Relaxed point defects in CoGe2 (Cmce)

Each is one defect in a periodic cell, named by the atoms that it adds and removes. Nearby atoms may have rearranged, and its site needn't be the most stable one. Unless it was free, the lattice is the bulk crystal's, which may come from another functional.

Sb in place of one Co atom (Co23Ge48Sb), relaxed in r2SCAN:
72
Lattice="10.7929 0 0 -5.3964 8.3997 5.6073 0 16.7995 22.429" pbc="T T T"
Sb 1.414 0 0
Co 9.725 0 0
Ge 5.409 0.872 0.885
Ge 8.092 1.407 1.402
Ge 2.88 1.589 1.613
Co 1.232 2.785 2.804
Co 9.484 2.863 2.857
Ge 0.018 4.724 3.689
Ge 2.682 4.191 4.205
Ge 8.062 4.176 4.237
Ge 5.375 4.699 4.686
Co -1.237 5.593 5.6
Co 1.284 5.616 5.608
Ge 5.229 6.297 6.562
Ge 2.72 7 7.007
Ge 8.281 6.794 7.213
Ge 0.084 6.487 7.531
Ge 5.214 9.357 7.712
Co 1.293 8.399 8.39
Co -1.236 8.405 8.453
Ge 5.381 7.483 9.31
Ge 0.016 10.315 9.3
Ge 2.678 9.808 9.833
Ge -2.716 9.804 9.862
Ge 5.382 10.338 10.362
Co 4.123 8.4 11.215
Co 6.63 8.4 11.215
Co -1.283 11.189 11.218
Co 1.226 11.204 11.218
Ge 0.021 9.274 12.093
Ge 5.403 12.1 12.105
Ge 2.685 9.785 12.603
Ge 8.086 9.777 12.578
Ge -2.722 12.573 12.62
Ge 2.66 12.558 12.591
Ge -0.019 12.053 13.144
Co 6.629 11.188 14.029
Co 4.088 11.251 13.964
Co 1.232 14.011 14.007
Co -1.309 13.948 14.073
Ge 5.378 13.147 14.892
Ge 2.674 12.626 15.416
Ge 8.056 12.641 15.445
Ge -2.712 15.414 15.433
Ge 2.69 15.422 15.458
Ge 0.006 13.099 15.931
Ge 5.417 15.925 15.943
Co 4.114 14.011 16.818
Co 6.623 13.995 16.818
Ge -0.014 14.861 17.674
Ge 2.681 15.395 18.174
Ge 8.074 15.391 18.203
Ge 5.412 14.885 18.736
Ge -0.015 17.716 18.727
Co 4.16 16.794 19.584
Co 6.69 16.8 19.646
Ge -0.183 15.842 20.324
Ge 5.48 18.713 20.505
Ge 2.884 18.406 20.823
Ge -2.677 18.199 21.029
Ge -0.167 18.902 21.474
Co 4.159 19.607 22.437
Co 6.681 19.584 22.429
Ge -0.021 20.5 23.35
Ge -2.715 21.008 23.831
Ge 2.665 21.023 23.8
Ge 5.414 20.475 24.347
Co 4.088 22.336 25.179
Co -4.164 22.415 25.232
Ge -2.516 23.61 26.423
Ge 2.696 23.792 26.634
Ge 0.012 24.327 27.152

Sb in place of one Ge atom (Co24Ge47Sb), relaxed in r2SCAN:
72
Lattice="10.7929 0 0 -5.3964 8.3997 5.6073 0 16.7995 22.429" pbc="T T T"
Ge 5.477 0.871 0.87
Sb 2.698 1.396 1.402
Ge 8.095 1.399 1.402
Co 1.24 2.834 2.839
Co 9.523 2.803 2.806
Ge -0.008 4.726 3.69
Ge 2.7 4.222 4.216
Ge 8.091 4.208 4.205
Ge 5.395 4.714 4.721
Co -1.256 5.591 5.604
Co 1.259 5.603 5.611
Ge 5.389 6.475 6.487
Ge 8.095 6.909 7.009
Ge 2.698 6.988 7.009
Ge 0.008 6.475 7.531
Ge 5.316 9.271 7.541
Co -1.239 8.365 8.442
Co 1.27 8.4 8.412
Ge 5.398 7.508 9.302
Ge 0 10.311 9.298
Ge 2.696 9.811 9.816
Ge -2.7 9.813 9.889
Ge 5.388 10.317 10.338
Co 4.137 8.403 11.214
Co -1.255 11.204 11.222
Co 1.259 11.199 11.211
Ge 0.003 9.285 12.101
Ge 5.397 12.084 12.1
Ge 2.698 9.791 12.616
Ge 8.095 9.787 12.616
Ge -2.698 12.592 12.616
Ge 2.698 12.567 12.616
Ge 0 12.084 13.133
Co 4.137 11.199 14.022
Co 6.651 11.204 14.011
Co -1.259 14.003 14.014
Co 1.256 13.991 14.021
Ge 5.398 13.114 14.904
Ge 2.701 12.608 15.421
Ge 8.093 12.622 15.41
Ge -2.693 15.413 15.418
Ge 2.7 15.398 15.428
Ge 0.008 13.126 15.935
Ge 5.405 15.914 15.948
Co 4.139 13.992 16.825
Co 6.654 14.012 16.818
Co 1.256 16.793 16.826
Ge 0.002 14.884 17.707
Ge 2.698 15.383 18.224
Ge 8.095 15.416 18.224
Ge 5.394 14.884 18.74
Ge -0.003 17.685 18.739
Co 4.14 16.793 19.622
Co 6.656 16.802 19.625
Ge -0.009 15.914 20.499
Ge 5.405 18.717 20.502
Ge -2.696 18.21 21.024
Ge 2.7 18.212 20.951
Ge 0 18.711 21.542
Co 9.523 16.8 22.428
Co 4.157 19.634 22.394
Co 6.666 19.602 22.427
Ge 0.001 20.486 23.318
Ge -2.698 20.992 23.831
Ge 2.698 21.077 23.831
Ge 5.395 20.486 24.343
Co -4.139 22.392 25.229
Co 4.139 22.412 25.237
Ge -2.7 23.798 26.626
Ge 2.693 23.813 26.636
Ge -0.001 24.308 27.145
Co -4.158 25.165 28.005

One interstitial H atom (Co12Ge24H), relaxed in r2SCAN with the lattice free:
37
Lattice="0 5.6073 -5.6041 -5.3943 8.461 0.0499 5.3943 8.461 0.0499" pbc="T T T"
Co -4.168 14.071 -5.553
Ge -0.038 9.302 -4.693
Ge -0.037 14.945 -4.666
Ge -0.037 20.84 -4.379
Ge -2.762 9.82 -4.174
Ge 2.687 9.82 -4.174
Ge -2.714 12.643 -4.155
Ge 2.64 12.642 -4.157
Ge -2.736 15.459 -4.141
Ge 2.662 15.458 -4.142
Ge -0.038 6.552 -3.653
Ge -0.037 12.111 -3.695
Ge -0.035 17.774 -3.605
Co -1.316 8.427 -2.771
Co 1.241 8.427 -2.771
Co -1.3 14.065 -2.754
Co 1.226 14.064 -2.756
Co 4.094 11.249 -2.738
Co -4.168 11.25 -2.735
Ge -0.038 10.301 -1.889
Ge -0.037 4.742 -1.846
Ge -0.035 16.001 -1.836
Ge -2.762 7.033 -1.368
Ge 2.687 7.033 -1.368
Ge -2.732 9.856 -1.35
Ge 2.659 9.855 -1.351
Ge -2.754 12.672 -1.335
Ge 2.68 12.671 -1.337
Ge -0.037 12.935 -1.063
Ge -0.037 1.908 -0.875
Ge -0.038 7.551 -0.848
Co -1.314 5.623 0.031
Co 1.237 5.623 0.031
Co 4.094 8.461 0.049
Co -1.3 11.246 0.063
Co 1.226 11.243 0.061
H -0.014 14.084 0.081

P in place of one Co atom (Co23Ge48P), relaxed in r2SCAN:
72
Lattice="10.7929 0 0 -5.3964 8.3997 5.6073 0 16.7995 22.429" pbc="T T T"
P 1.349 0.002 0.001
Co 9.928 0.002 0.001
Ge 5.413 0.877 0.888
Ge 8.122 1.403 1.405
Ge 2.766 1.481 1.51
Co 1.24 2.771 2.785
Co 9.496 2.861 2.855
Ge 0.016 4.73 3.694
Ge 2.683 4.187 4.196
Ge 8.074 4.203 4.233
Ge 5.384 4.704 4.694
Co -1.263 5.635 5.605
Co 1.289 5.618 5.608
Ge 5.295 6.332 6.557
Ge 2.739 6.995 7.006
Ge 8.18 6.891 7.117
Ge 0.053 6.494 7.525
Ge 5.277 9.353 7.684
Co -1.262 8.404 8.415
Co 1.296 8.397 8.384
Ge 5.392 7.49 9.31
Ge 0.013 10.312 9.293
Ge -2.704 9.809 9.844
Ge 2.682 9.818 9.833
Ge 5.389 10.339 10.358
Co 4.129 8.402 11.216
Co 6.643 8.402 11.216
Co -1.276 11.194 11.217
Co 1.233 11.209 11.218
Ge 0.015 9.276 12.104
Ge 5.408 12.111 12.109
Ge 2.688 9.794 12.603
Ge 8.096 9.785 12.592
Ge -2.714 12.569 12.628
Ge 2.673 12.575 12.597
Ge -0.012 12.059 13.145
Co 4.102 11.247 13.97
Co 6.641 11.174 14.044
Co 1.245 14.029 13.995
Co -1.294 13.956 14.069
Ge 5.384 13.144 14.893
Ge 2.682 12.634 15.41
Ge 8.069 12.628 15.442
Ge -2.709 15.409 15.436
Ge 2.7 15.418 15.446
Ge 0.011 13.092 15.93
Ge 5.412 15.927 15.934
Co 4.12 14.009 16.822
Co 6.629 13.994 16.82
Ge -0.007 14.864 17.68
Ge 2.693 15.394 18.194
Ge 8.079 15.385 18.206
Ge 5.41 14.891 18.746
Ge -0.005 17.713 18.728
Co 4.134 16.8 19.624
Co 6.692 16.806 19.655
Ge -0.12 15.85 20.355
Ge 5.449 18.709 20.514
Ge 2.783 18.312 20.922
Ge -2.657 18.208 21.032
Ge -0.101 18.872 21.482
Co 4.134 19.568 22.434
Co 6.686 19.585 22.431
Ge -0.012 20.499 23.344
Ge -2.713 21.016 23.843
Ge 2.677 21 23.805
Ge 5.412 20.473 24.345
Co 4.1 22.342 25.184
Co -4.156 22.432 25.254
Ge -2.63 23.722 26.529
Ge 2.725 23.8 26.634
Ge 0.016 24.327 27.151

P in place of one Ge atom (Co24Ge47P), relaxed in r2SCAN:
72
Lattice="10.7929 0 0 -5.3964 8.3997 5.6073 0 16.7995 22.429" pbc="T T T"
Ge 5.396 0.884 0.876
Ge 2.73 1.388 1.402
Ge 8.063 1.388 1.402
Co 1.229 2.71 2.762
Co 9.564 2.71 2.762
Ge 0 4.685 3.681
Ge 2.684 4.196 4.189
Ge 8.109 4.196 4.189
Ge 5.396 4.711 4.716
Co -1.264 5.597 5.601
Co 1.264 5.597 5.601
Co -4.167 8.438 5.692
Co 4.167 8.438 5.692
Ge 5.396 6.469 6.491
Ge 2.694 6.989 7.015
Ge 8.098 6.989 7.015
Ge 0 6.481 7.522
P 5.396 9.281 7.53
Co -1.254 8.396 8.412
Co 1.254 8.396 8.412
Ge 5.396 7.565 9.25
Ge 0 10.317 9.291
Ge -2.696 9.802 9.811
Ge 2.696 9.802 9.811
Ge 5.396 10.315 10.347
Co 4.141 8.403 11.202
Co 6.652 8.403 11.202
Co -1.262 11.199 11.206
Co 1.262 11.199 11.206
Ge 0 9.284 12.102
Ge 5.396 12.09 12.102
Ge 2.699 9.786 12.613
Ge 8.094 9.786 12.613
Ge -2.692 12.59 12.615
Ge 2.692 12.59 12.615
Ge 0 12.088 13.128
Co 4.133 11.197 14.013
Co 6.66 11.197 14.013
Co -1.255 14.022 14.015
Co 1.255 14.022 14.015
Ge 5.396 13.116 14.901
Ge 2.694 12.618 15.412
Ge 8.099 12.618 15.412
Ge -2.7 15.412 15.424
Ge 2.7 15.412 15.424
Ge 0 13.128 15.935
Ge 5.396 15.915 15.943
Co 4.136 14.003 16.825
Co 6.657 14.003 16.825
Ge 0 14.887 17.709
Ge 2.696 15.392 18.225
Ge 8.097 15.392 18.225
Ge 5.396 14.878 18.748
Ge 0 17.681 18.749
Co 4.132 16.801 19.634
Co 6.661 16.801 19.634
Ge 0 15.918 20.538
Ge 5.396 18.72 20.507
Ge -2.691 18.213 21.038
Ge 2.691 18.213 21.038
Ge 0 18.736 21.534
Co 4.141 19.606 22.421
Co 6.652 19.606 22.421
Ge 0 20.492 23.292
Ge -2.69 20.979 23.828
Ge 2.69 20.979 23.828
Ge 5.396 20.493 24.343
Co -4.13 22.401 25.238
Co 4.13 22.401 25.238
Ge -2.713 23.823 26.653
Ge 2.713 23.823 26.653
Ge 0 24.31 27.15

W in place of one Co atom (Co23Ge48W), relaxed in r2SCAN:
72
Lattice="10.7929 0 0 -5.3964 8.3997 5.6073 0 16.7995 22.429" pbc="T T T"
W 1.36 0 0
Co 9.552 0 0
Ge 5.407 0.884 0.889
Ge 8.097 1.389 1.4
Ge 2.783 1.496 1.487
Co 1.247 2.804 2.834
Co 9.52 2.826 2.817
Ge 0.003 4.717 3.693
Ge 2.698 4.197 4.212
Ge 8.094 4.215 4.214
Ge 5.365 4.694 4.702
Co -1.216 5.578 5.617
Co 1.282 5.591 5.606
Ge 5.332 6.402 6.494
Ge 2.707 6.99 6.998
Ge 8.186 6.928 7.131
Ge 0.02 6.489 7.533
Ge 5.326 9.291 7.608
Co 1.271 8.394 8.392
Co -1.223 8.433 8.482
Ge 5.345 7.498 9.313
Ge 0.025 10.327 9.307
Ge -2.714 9.801 9.83
Ge 2.681 9.815 9.815
Ge 5.374 10.311 10.342
Co 4.096 8.4 11.215
Co 6.619 8.4 11.215
Co -1.279 11.155 11.223
Co 1.25 11.232 11.213
Ge 0.036 9.285 12.087
Ge 5.39 12.086 12.103
Ge 2.683 9.804 12.619
Ge 8.08 9.767 12.605
Ge -2.703 12.57 12.612
Ge 2.69 12.599 12.614
Ge -0.008 12.068 13.132
Co 4.121 11.235 14.02
Co 6.638 11.202 13.996
Co -1.275 13.964 14.017
Co 1.242 13.997 14.04
Ge 5.389 13.131 14.905
Ge 2.693 12.629 15.424
Ge 8.087 12.6 15.423
Ge -2.714 15.395 15.417
Ge 2.684 15.432 15.432
Ge -0.006 13.113 15.934
Ge 5.433 15.914 15.949
Co 4.117 14.044 16.813
Co 6.646 13.968 16.824
Ge -0.022 14.888 17.695
Ge 2.683 15.399 18.207
Ge 8.078 15.384 18.221
Ge 5.422 14.872 18.729
Ge -0.052 17.702 18.723
Co 4.174 16.766 19.555
Co 6.667 16.805 19.645
Ge -0.071 15.909 20.428
Ge 5.416 18.71 20.503
Ge 2.789 18.271 20.906
Ge -2.689 18.209 21.038
Ge -0.064 18.797 21.542
Co 4.18 19.621 22.419
Co 6.679 19.608 22.43
Ge -0.031 20.505 23.334
Ge -2.698 21.002 23.825
Ge 2.698 20.985 23.822
Ge 5.4 20.482 24.343
Co -4.149 22.395 25.202
Co 4.124 22.374 25.219
Ge -2.614 23.704 26.549
Ge 2.701 23.81 26.636
Ge 0.011 24.315 27.147

W in place of one Ge atom (Co24Ge47W), relaxed in r2SCAN:
72
Lattice="10.7929 0 0 -5.3964 8.3997 5.6073 0 16.7995 22.429" pbc="T T T"
Co 1.302 0.03 0.029
Ge 5.38 0.879 0.878
W 2.698 1.388 1.402
Ge 8.095 1.388 1.402
Co 1.293 2.778 2.776
Co 9.551 2.801 2.815
Ge -0.001 4.724 3.689
Ge 2.699 4.228 4.218
Ge 8.097 4.208 4.209
Ge 5.398 4.718 4.723
Co -1.262 5.602 5.616
Co 1.258 5.603 5.606
Ge 5.391 6.476 6.49
Ge 2.698 6.987 7.009
Ge 8.095 6.986 7.009
Ge 0.006 6.476 7.528
Ge 5.413 9.279 7.533
Co -1.302 8.43 8.382
Co 1.237 8.397 8.417
Ge 5.394 7.517 9.296
Ge -0.005 10.32 9.29
Ge -2.707 9.812 9.811
Ge 2.697 9.81 9.819
Ge 5.391 10.321 10.341
Co 6.659 8.404 11.209
Co -1.265 11.197 11.204
Co 1.257 11.2 11.22
Ge -0.004 9.282 12.098
Ge 5.404 12.084 12.102
Ge 2.698 9.788 12.616
Ge 8.095 9.79 12.616
Ge -2.698 12.589 12.616
Ge 2.698 12.583 12.616
Ge -0.008 12.084 13.131
Co 4.139 11.2 14.012
Co 6.661 11.197 14.029
Co -1.258 14.003 14.019
Co 1.262 14.001 14.009
Ge 5.395 13.118 14.902
Ge 2.696 12.607 15.416
Ge 8.094 12.628 15.407
Ge -2.703 15.414 15.422
Ge 2.695 15.395 15.436
Ge 0.001 13.124 15.937
Ge 5.395 15.919 15.943
Co 4.138 13.999 16.819
Co 6.656 13.991 16.829
Co -1.259 16.799 16.826
Ge 0.005 14.882 17.702
Ge 2.698 15.387 18.224
Ge 8.095 15.387 18.224
Ge 5.392 14.882 18.745
Ge 0.004 17.682 18.742
Co 4.134 16.804 19.631
Co 6.655 16.799 19.622
Ge 0.002 15.919 20.504
Ge 5.402 18.72 20.499
Ge -2.697 18.21 21.021
Ge 2.707 18.211 21.029
Ge 0.005 18.72 21.55
Co 9.555 16.796 22.423
Co 6.639 19.601 22.417
Co 4.103 19.577 22.456
Ge -0.001 20.476 23.314
Ge -2.698 20.99 23.831
Ge 2.698 20.987 23.831
Ge 5.398 20.476 24.348
Co -4.138 22.399 25.235
Co 4.137 22.391 25.226
Ge -2.695 23.795 26.618
Ge 2.703 23.813 26.633
Ge 0.002 24.316 27.152

Sr in place of one Co atom (Co23Ge48Sr), relaxed in r2SCAN:
72
Lattice="10.7929 0 0 -5.3964 8.3997 5.6073 0 16.7995 22.429" pbc="T T T"
Sr 1.859 0 0
Co 9.615 0 0
Ge 5.424 0.865 0.873
Ge 8.075 1.398 1.404
Ge 3.053 1.786 1.792
Co 1.245 2.775 2.773
Co 9.485 2.828 2.851
Ge 0.003 4.694 3.681
Ge 8.04 4.103 4.24
Ge 2.677 4.212 4.208
Ge 5.347 4.724 4.716
Co -1.268 5.601 5.594
Co 1.251 5.594 5.602
Ge 5.233 6.405 6.548
Ge 2.715 7.007 6.996
Ge 8.419 6.619 7.372
Ge 0.145 6.439 7.562
Ge 5.215 9.339 7.604
Co -1.273 8.409 8.434
Co 1.251 8.396 8.402
Ge 5.351 7.515 9.286
Ge -0.003 10.329 9.302
Ge 2.658 9.783 9.824
Ge -2.755 9.799 9.905
Ge 5.349 10.321 10.337
Co 4.09 8.4 11.215
Co 6.583 8.4 11.215
Co -1.301 11.183 11.216
Co 1.203 11.191 11.218
Ge -0.016 9.273 12.089
Ge 5.389 12.071 12.104
Ge 8.051 9.771 12.548
Ge 2.664 9.771 12.608
Ge 2.656 12.493 12.591
Ge -2.729 12.591 12.61
Ge -0.033 12.104 13.119
Co 4.092 11.222 13.975
Co 6.637 11.171 14.032
Co 1.241 14.028 14.004
Co -1.305 13.977 14.062
Ge 5.363 13.095 14.917
Ge 2.668 12.608 15.427
Ge 8.052 12.706 15.445
Ge -2.732 15.429 15.429
Ge 2.655 15.428 15.488
Ge -0.007 13.128 15.932
Ge 5.381 15.926 15.947
Co 4.096 14.016 16.82
Co 6.6 14.008 16.819
Ge -0.047 14.878 17.699
Ge 2.641 15.4 18.131
Ge 8.054 15.417 18.213
Ge 5.393 14.87 18.734
Ge -0.046 17.684 18.75
Co 4.123 16.79 19.602
Co 6.647 16.803 19.635
Ge -0.181 15.86 20.433
Ge 5.541 18.76 20.474
Ge 3.022 18.58 20.665
Ge -2.681 18.192 21.04
Ge -0.163 18.794 21.488
Co 4.128 19.598 22.442
Co 6.648 19.605 22.434
Ge -0.05 20.475 23.32
Ge -2.719 20.988 23.829
Ge 2.644 21.096 23.796
Ge 5.399 20.505 24.355
Co 4.089 22.371 25.185
Co -4.151 22.424 25.263
Ge -2.343 23.413 26.244
Ge 2.679 23.801 26.632
Ge 0.028 24.334 27.163

Sr in place of one Ge atom (Co24Ge47Sr), relaxed in r2SCAN:
72
Lattice="10.7929 0 0 -5.3964 8.3997 5.6073 0 16.7995 22.429" pbc="T T T"
Ge 5.396 0.9 0.879
Ge 2.681 1.443 1.343
Ge 8.112 1.443 1.343
Co 1.314 2.975 2.881
Co 9.479 2.975 2.881
Ge 0 4.799 3.706
Ge 2.728 4.259 4.255
Ge 8.065 4.259 4.255
Ge 5.396 4.694 4.686
Co -1.256 5.628 5.618
Co 1.256 5.628 5.618
Ge 5.396 6.435 6.388
Ge 2.701 7.023 6.966
Ge 8.092 7.023 6.966
Ge 0 6.504 7.534
Sr 5.396 8.879 7.945
Co -1.268 8.417 8.396
Co 1.268 8.417 8.396
Ge 0 10.317 9.284
Ge -2.697 9.859 9.781
Ge 2.697 9.859 9.781
Ge 5.396 10.429 10.39
Co 4.12 8.455 11.192
Co 6.673 8.455 11.192
Co -1.257 11.196 11.215
Co 1.257 11.196 11.215
Ge 0 9.278 12.068
Ge 5.396 12.134 12.137
Ge 2.693 9.808 12.603
Ge 8.099 9.808 12.603
Ge -2.709 12.591 12.613
Ge 2.709 12.591 12.613
Ge 0 12.079 13.108
Co 4.144 11.212 14.037
Co 6.649 11.212 14.037
Co -1.275 13.997 13.968
Co 1.275 13.997 13.968
Ge 5.396 13.113 14.914
Ge 2.72 12.614 15.41
Ge 8.073 12.614 15.41
Ge -2.746 15.418 15.392
Ge 2.746 15.418 15.392
Ge 0 15.306 15.507
Ge 0 12.908 15.837
Ge 5.396 15.92 15.916
Co 4.144 13.987 16.813
Co 6.649 13.987 16.813
Ge 0 14.981 17.902
Ge 2.721 15.406 18.191
Ge 8.072 15.406 18.191
Ge 5.396 14.89 18.714
Ge 0 17.731 18.72
Co 4.143 16.799 19.586
Co 6.65 16.799 19.586
Ge 0 15.927 20.471
Ge 5.396 18.682 20.476
Ge -2.712 18.219 20.981
Ge 2.712 18.219 20.981
Ge 0 18.676 21.604
Co 1.32 16.75 22.266
Co 9.472 16.75 22.266
Co 4.128 19.596 22.42
Co 6.665 19.596 22.42
Ge 0 20.442 23.378
Ge -2.706 21.018 23.817
Ge 2.706 21.018 23.817
Ge 5.396 20.481 24.335
Co -4.128 22.4 25.22
Co 4.128 22.4 25.22
Ge -2.654 23.794 26.577
Ge 2.654 23.794 26.577
Ge 0 24.337 27.142

Ga in place of one Co atom (Co23GaGe48), relaxed in r2SCAN:
72
Lattice="10.7929 0 0 -5.3964 8.3997 5.6073 0 16.7995 22.429" pbc="T T T"
Ga 1.311 0 0
Co 9.704 0 0
Ge 5.414 0.877 0.886
Ge 8.1 1.399 1.399
Ge 2.785 1.488 1.521
Co 1.241 2.785 2.797
Co 9.5 2.844 2.838
Ge 0.008 4.721 3.688
Ge 2.687 4.194 4.204
Ge 8.077 4.196 4.224
Ge 5.388 4.705 4.704
Co -1.254 5.611 5.599
Co 1.274 5.605 5.61
Ge 5.287 6.367 6.545
Ge 2.715 6.993 7.009
Ge 8.192 6.879 7.114
Ge 0.046 6.486 7.529
Ge 5.278 9.339 7.642
Co -1.249 8.399 8.423
Co 1.284 8.398 8.4
Ge 5.392 7.498 9.305
Ge 0.01 10.312 9.295
Ge -2.703 9.808 9.84
Ge 2.687 9.812 9.826
Ge 5.387 10.33 10.348
Co 4.134 8.4 11.215
Co 6.647 8.4 11.215
Co -1.268 11.19 11.215
Co 1.241 11.203 11.218
Ge 0.013 9.277 12.099
Ge 5.399 12.098 12.104
Ge 2.692 9.788 12.607
Ge 8.097 9.782 12.595
Ge -2.711 12.573 12.622
Ge 2.678 12.574 12.6
Ge -0.01 12.068 13.142
Co 4.107 11.237 13.981
Co 6.642 11.179 14.028
Co 1.245 14.02 14.009
Co -1.29 13.962 14.055
Ge 5.387 13.131 14.894
Ge 2.685 12.626 15.414
Ge 8.074 12.626 15.436
Ge -2.704 15.411 15.43
Ge 2.7 15.417 15.442
Ge 0.003 13.101 15.932
Ge 5.409 15.922 15.937
Co 4.129 14.009 16.821
Co 6.637 13.996 16.818
Ge -0.009 14.869 17.689
Ge 2.694 15.391 18.196
Ge 8.083 15.387 18.21
Ge 5.407 14.887 18.742
Ge -0.004 17.702 18.731
Co 4.148 16.801 19.613
Co 6.68 16.801 19.636
Ge -0.118 15.86 20.394
Ge 5.442 18.714 20.508
Ge 2.795 18.321 20.922
Ge -2.681 18.206 21.028
Ge -0.11 18.832 21.492
Co 4.142 19.588 22.437
Co 6.67 19.594 22.427
Ge -0.008 20.494 23.332
Ge -2.709 21.005 23.832
Ge 2.681 21.003 23.812
Ge 5.404 20.479 24.348
Co -4.156 22.414 25.24
Co 4.103 22.356 25.198
Ge -2.611 23.711 26.515
Ge 2.704 23.801 26.638
Ge 0.018 24.322 27.151

Ga in place of one Ge atom (Co24GaGe47), relaxed in r2SCAN:
72
Lattice="10.7929 0 0 -5.3964 8.3997 5.6073 0 16.7995 22.429" pbc="T T T"
Co 9.529 0.002 0
Ge 5.361 0.899 0.9
Ga 2.702 1.395 1.403
Ge 8.098 1.388 1.403
Co 1.24 2.827 2.834
Co 9.531 2.802 2.805
Ge -0.007 4.726 3.697
Ge 2.698 4.212 4.211
Ge 8.095 4.215 4.206
Ge 5.396 4.711 4.719
Co -1.258 5.61 5.611
Co 1.261 5.603 5.616
Ge 5.399 6.483 6.489
Ge 2.702 6.993 7.01
Ge 8.098 7.027 7.01
Ge 0.004 6.483 7.532
Ge 5.438 9.299 7.513
Co -1.229 8.372 8.445
Co 1.272 8.401 8.413
Ge 5.402 7.528 9.285
Ge 0.003 10.313 9.297
Ge -2.695 9.81 9.781
Ge 2.703 9.811 9.813
Ge 5.395 10.318 10.336
Co 4.142 8.399 11.213
Co 6.662 8.409 11.211
Co -1.257 11.194 11.213
Co 1.263 11.203 11.213
Ge 0.009 9.287 12.105
Ge 5.394 12.089 12.106
Ge 2.702 9.789 12.618
Ge 8.098 9.791 12.617
Ge -2.695 12.586 12.618
Ge 2.702 12.603 12.617
Ge 0.009 12.089 13.129
Co 4.14 11.203 14.022
Co 6.66 11.194 14.022
Co -1.254 14.003 14.012
Co 1.266 14.009 14.016
Ge 5.403 13.111 14.909
Ge 2.705 12.614 15.422
Ge 8.102 12.612 15.417
Ge -2.69 15.408 15.421
Ge 2.704 15.41 15.425
Ge 0.014 13.126 15.931
Ge 5.413 15.91 15.95
Co 4.143 14.001 16.832
Co 6.662 13.991 16.826
Ge 0.006 14.89 17.703
Ge 2.702 15.395 18.225
Ge 8.098 15.377 18.225
Ge 5.398 14.89 18.746
Ge -0.002 17.687 18.738
Co 4.137 16.808 19.63
Co 6.658 16.799 19.63
Ge -0.01 15.91 20.5
Ge 5.404 18.718 20.507
Ge -2.696 18.211 21.03
Ge 2.702 18.21 21.061
Ge 0.005 18.713 21.546
Co 4.164 19.627 22.4
Co 6.666 19.601 22.431
Ge 0.006 20.484 23.32
Ge -2.695 20.988 23.833
Ge 2.702 20.951 23.832
Ge 5.398 20.484 24.344
Co -4.136 22.402 25.226
Co 4.138 22.391 25.23
Ge -2.697 23.81 26.632
Ge 2.697 23.808 26.636
Ge 0.001 24.327 27.164
Co -4.16 25.172 28.005

Bi in place of one Co atom (BiCo23Ge48), relaxed in r2SCAN:
72
Lattice="10.7929 0 0 -5.3964 8.3997 5.6073 0 16.7995 22.429" pbc="T T T"
Bi 1.47 0 0
Co 9.679 0 0
Ge 5.412 0.871 0.883
Ge 8.084 1.41 1.402
Ge 2.927 1.639 1.66
Co 1.232 2.786 2.806
Co 9.481 2.863 2.858
Ge 0.02 4.721 3.688
Ge 2.681 4.194 4.208
Ge 8.056 4.162 4.239
Ge 5.37 4.699 4.686
Co -1.235 5.584 5.597
Co 1.281 5.614 5.608
Ge 5.208 6.294 6.562
Ge 2.716 7.003 7.008
Ge 8.321 6.747 7.256
Ge 0.1 6.482 7.535
Ge 5.193 9.357 7.714
Co 1.291 8.401 8.393
Co -1.233 8.406 8.459
Ge 5.377 7.483 9.309
Ge 0.017 10.316 9.303
Ge 2.676 9.803 9.833
Ge -2.721 9.802 9.872
Ge 5.378 10.337 10.361
Co 4.121 8.4 11.215
Co 6.625 8.4 11.215
Co -1.285 11.187 11.218
Co 1.223 11.201 11.219
Ge 0.02 9.274 12.091
Ge 5.402 12.096 12.104
Ge 2.683 9.781 12.603
Ge 8.081 9.775 12.571
Ge 2.655 12.546 12.589
Ge -2.725 12.576 12.618
Ge -0.021 12.055 13.143
Co 6.627 11.191 14.027
Co 4.085 11.252 13.961
Co 1.231 14.009 14.009
Co -1.311 13.948 14.076
Ge 5.375 13.144 14.893
Ge 2.672 12.624 15.418
Ge 8.052 12.653 15.448
Ge -2.713 15.418 15.433
Ge 2.685 15.424 15.465
Ge 0.006 13.103 15.932
Ge 5.416 15.925 15.945
Co 4.112 14.012 16.818
Co 6.62 13.998 16.817
Ge -0.018 14.862 17.675
Ge 2.675 15.397 18.165
Ge 8.073 15.396 18.203
Ge 5.413 14.883 18.733
Ge -0.02 17.716 18.727
Co 4.163 16.793 19.578
Co 6.687 16.798 19.644
Ge -0.204 15.842 20.323
Ge 5.497 18.717 20.501
Ge 2.925 18.452 20.78
Ge -2.681 18.196 21.028
Ge -0.189 18.906 21.474
Co 4.162 19.615 22.44
Co 6.678 19.585 22.428
Ge -0.026 20.5 23.35
Ge -2.716 21.006 23.828
Ge 2.659 21.037 23.797
Ge 5.416 20.479 24.349
Co 4.085 22.336 25.178
Co -4.165 22.413 25.231
Ge -2.469 23.56 26.376
Ge 2.687 23.789 26.634
Ge 0.015 24.328 27.154
